Relaxed surfaces of FeVAs2 (Pmn21)

Miller indices refer to the conventional cell with roughly a = 3.4 Å, b = 5.7 Å, c = 6.2 Å. A slab's termination, or an adsorbate's site, needn't be the most stable one. Unless it was free, the lattice is the bulk crystal's, which may come from another functional.

A (101) slab (12 As, 6 Fe and 6 V atoms, net moment 17.8 μB), relaxed in RPBE with the first 14 atoms held:
24
Lattice="5.7331 0 0 0 7.1402 0 0 0 22.4759" pbc="T T F"
As 3.23 1.594 5.926
As 2.503 5.164 5.926
Fe 1.532 2.991 6.917
Fe 4.201 6.562 6.917
V 1.601 0.137 7.19
V 4.132 3.707 7.19
As 5.449 1.612 7.815
As 0.284 5.182 7.815
As 2.527 3.555 9.015
As 3.207 7.125 9.015
Fe 1.434 1.446 9.804
Fe 4.3 5.016 9.804
V 4.263 2.074 10.142
V 1.47 5.644 10.142
As 5.469 0.011 10.866
As 0.265 3.581 10.866
As 2.538 1.92 12.124
As 3.195 5.49 12.124
Fe 4.4 3.365 12.669
Fe 1.333 6.935 12.669
V 4.394 0.513 12.998
V 1.34 4.083 12.998
As 0.267 2.02 13.981
As 5.467 5.59 13.981

A (101) slab (12 As, 6 Fe and 6 V atoms, net moment 17.9 μB), relaxed in RPBE with the first 14 atoms held:
24
Lattice="5.7331 0 0 0 7.1402 0 0 0 22.4759" pbc="T T F"
As 0.261 2.024 5.94
As 5.472 5.595 5.94
V 4.385 0.512 6.911
V 1.348 4.082 6.911
Fe 4.386 3.371 7.237
Fe 1.348 6.941 7.237
As 2.544 1.923 7.825
As 3.189 5.494 7.825
As 5.483 0.02 9.015
As 0.25 3.59 9.015
V 4.263 2.074 9.833
V 1.47 5.644 9.833
Fe 1.434 1.446 10.172
Fe 4.3 5.016 10.172
As 2.532 3.548 10.827
As 3.201 7.118 10.827
As 5.441 1.596 12.128
As 0.293 5.166 12.128
V 1.617 0.128 12.697
V 4.116 3.698 12.697
Fe 1.546 2.974 12.955
Fe 4.187 6.544 12.955
As 3.23 1.58 13.978
As 2.504 5.15 13.978

A (101) slab with H added as an adsorbate (12 As, 6 Fe, 1 H and 6 V atoms, net moment 17.7 μB), relaxed in RPBE with the first 14 atoms held:
25
Lattice="5.7331 0 0 0 7.1402 0 0 0 22.4759" pbc="T T F"
As 3.23 1.594 5.926
As 2.503 5.164 5.926
Fe 1.532 2.991 6.917
Fe 4.201 6.562 6.917
V 1.601 0.137 7.19
V 4.132 3.707 7.19
As 5.449 1.612 7.815
As 0.284 5.182 7.815
As 2.527 3.555 9.015
As 3.207 7.125 9.015
Fe 1.434 1.446 9.804
Fe 4.3 5.016 9.804
V 4.263 2.074 10.142
V 1.47 5.644 10.142
As 5.477 0.019 10.941
As 0.271 3.582 10.864
As 2.516 1.965 12.041
As 3.203 5.454 12.042
Fe 4.376 3.379 12.628
Fe 1.456 6.977 12.747
V 1.336 4.065 13.02
V 4.267 0.491 13.085
H 2.638 0.094 13.953
As 0.178 2.033 13.979
As 5.477 5.608 13.956

A (101) slab with S added as an adsorbate (12 As, 6 Fe, 1 S and 6 V atoms, net moment 16.6 μB), relaxed in RPBE with the first 14 atoms held:
25
Lattice="5.7331 0 0 0 7.1402 0 0 0 22.4759" pbc="T T F"
As 3.23 1.594 5.926
As 2.503 5.164 5.926
Fe 1.532 2.991 6.917
Fe 4.201 6.562 6.917
V 1.601 0.137 7.19
V 4.132 3.707 7.19
As 5.449 1.612 7.815
As 0.284 5.182 7.815
As 2.527 3.555 9.015
As 3.207 7.125 9.015
Fe 1.434 1.446 9.804
Fe 4.3 5.016 9.804
V 4.263 2.074 10.142
V 1.47 5.644 10.142
As 0.272 3.575 10.846
As 5.48 0.015 10.966
As 2.519 1.966 11.996
As 3.221 5.476 12.045
Fe 4.386 3.392 12.616
Fe 1.418 6.939 12.783
V 1.35 4.045 12.986
V 4.187 0.544 13.234
As 5.455 5.548 13.929
As 0.231 2.006 13.977
S 2.593 0.252 14.716

A (101) slab with S added as an adsorbate (12 As, 6 Fe, 1 S and 6 V atoms, net moment 17.8 μB), relaxed in RPBE with the first 14 atoms held:
25
Lattice="5.7331 0 0 0 7.1402 0 0 0 22.4759" pbc="T T F"
As 3.23 1.594 5.926
As 2.503 5.164 5.926
Fe 1.532 2.991 6.917
Fe 4.201 6.562 6.917
V 1.601 0.137 7.19
V 4.132 3.707 7.19
As 5.449 1.612 7.815
As 0.284 5.182 7.815
As 2.527 3.555 9.015
As 3.207 7.125 9.015
Fe 1.434 1.446 9.804
Fe 4.3 5.016 9.804
V 4.263 2.074 10.142
V 1.47 5.644 10.142
As 5.48 0.02 10.872
As 0.235 3.587 10.907
As 2.523 1.904 11.991
As 3.232 5.523 12.117
Fe 1.334 6.929 12.678
Fe 4.402 3.313 12.787
V 1.41 4.103 12.974
V 4.355 0.55 13.06
As 5.489 5.573 13.936
As 0.575 1.935 14.03
S 4.104 2.12 14.794

A (101) slab with S added as an adsorbate (12 As, 6 Fe, 1 S and 6 V atoms, net moment 18.5 μB), relaxed in RPBE with the first 14 atoms held:
25
Lattice="5.7331 0 0 0 7.1402 0 0 0 22.4759" pbc="T T F"
As 0.261 2.024 5.94
As 5.472 5.595 5.94
V 4.385 0.512 6.911
V 1.348 4.082 6.911
Fe 4.386 3.371 7.237
Fe 1.348 6.941 7.237
As 2.544 1.923 7.825
As 3.189 5.494 7.825
As 5.483 0.02 9.015
As 0.25 3.59 9.015
V 4.263 2.074 9.833
V 1.47 5.644 9.833
Fe 1.434 1.446 10.172
Fe 4.3 5.016 10.172
As 2.526 3.542 10.864
As 3.178 7.118 10.886
As 5.489 1.596 11.99
As 0.323 5.16 12.128
V 4.173 3.665 12.679
V 1.59 0.106 12.87
Fe 4.233 6.514 12.963
Fe 1.566 2.936 13.053
As 2.592 5.108 13.986
As 3.568 1.51 14.083
S 1.358 1.441 14.808
